Tetragonal PbCuPF from first principles

PbCuPF was built from SnCuPF (P4/mmm; itself a randomly generated crystal) by replacing Sn by Pb.

Quantum ESPRESSO relaxed the cell in PBE, with GBRV 1.5 ultrasoft PBE pseudopotentials, cutoffs of 60 Ry for the orbitals and 480 Ry for the density, and Gaussian smearing of 0.1 eV. A copy was also relaxed with the machine-learned potential PET-MAD-S 1.6, r2SCAN (VASP) and WC (GPAW).

Computing times, on virtual CPUs of a shared server
Method | k-points | One run
PBE (Quantum ESPRESSO) | 9×9×8 | 3.5 min on 2 CPUs
WC (GPAW) | 9×9×8 | not given
r2SCAN (VASP) | 9×9×8 | not given
PET-MAD-S 1.6 | n/a | under 1 s on 1 CPU
One run is the wall time to compute the 4-atom cell from scratch, at fixed geometry with those k-points, plus any analysis of its bands, orbitals and charges, which differs between methods.

A machine-learned potential finds that this structure, once disturbed, distorts and gains at least 26 meV per atom. The density of states is a broadened average over interpolated bands, and can be 20% or more from the value at the Fermi level itself. The formation energy's elemental references include orthorhombic P.

{"space_group": "P4/mmm (No. 123)", "abc_angstrom": [4.129, 4.129, 4.602], "angles": [90, 90, 90], "sites": [["F", "1b", 0, 0, 0.5], ["P", "1c", 0.5, 0.5, 0], ["Cu", "1d", 0.5, 0.5, 0.5], ["Pb", "1a", 0, 0, 0]]}

At 0 K, PBE in the program GPAW finds it unstable, with imaginary vibration at the zone centre (down to 98i cm⁻¹).

Formation energy (eV/atom): PBE gives −0.581, PET-MAD-S 1.6 gives −0.668, WC gives −0.542
Volume per atom (Å³): PBE gives 19.61, PET-MAD-S 1.6 gives 19.12, r2SCAN gives 18.84, WC gives 18.37
Bulk modulus (GPa): PBE gives 54, PET-MAD-S 1.6 gives 64, r2SCAN gives 67, WC gives 68
Density of states at E_F (states/eV per atom): PBE gives 0.24, r2SCAN gives 0.19, WC gives 0.19
Shear modulus (GPa): PBE gives 26, PET-MAD-S 1.6 gives 29, r2SCAN gives 32, WC gives 32
Debye temperature from elasticity (K): PBE gives 242, PET-MAD-S 1.6 gives 253, r2SCAN gives 266, WC gives 263

It has no band gap in PBE.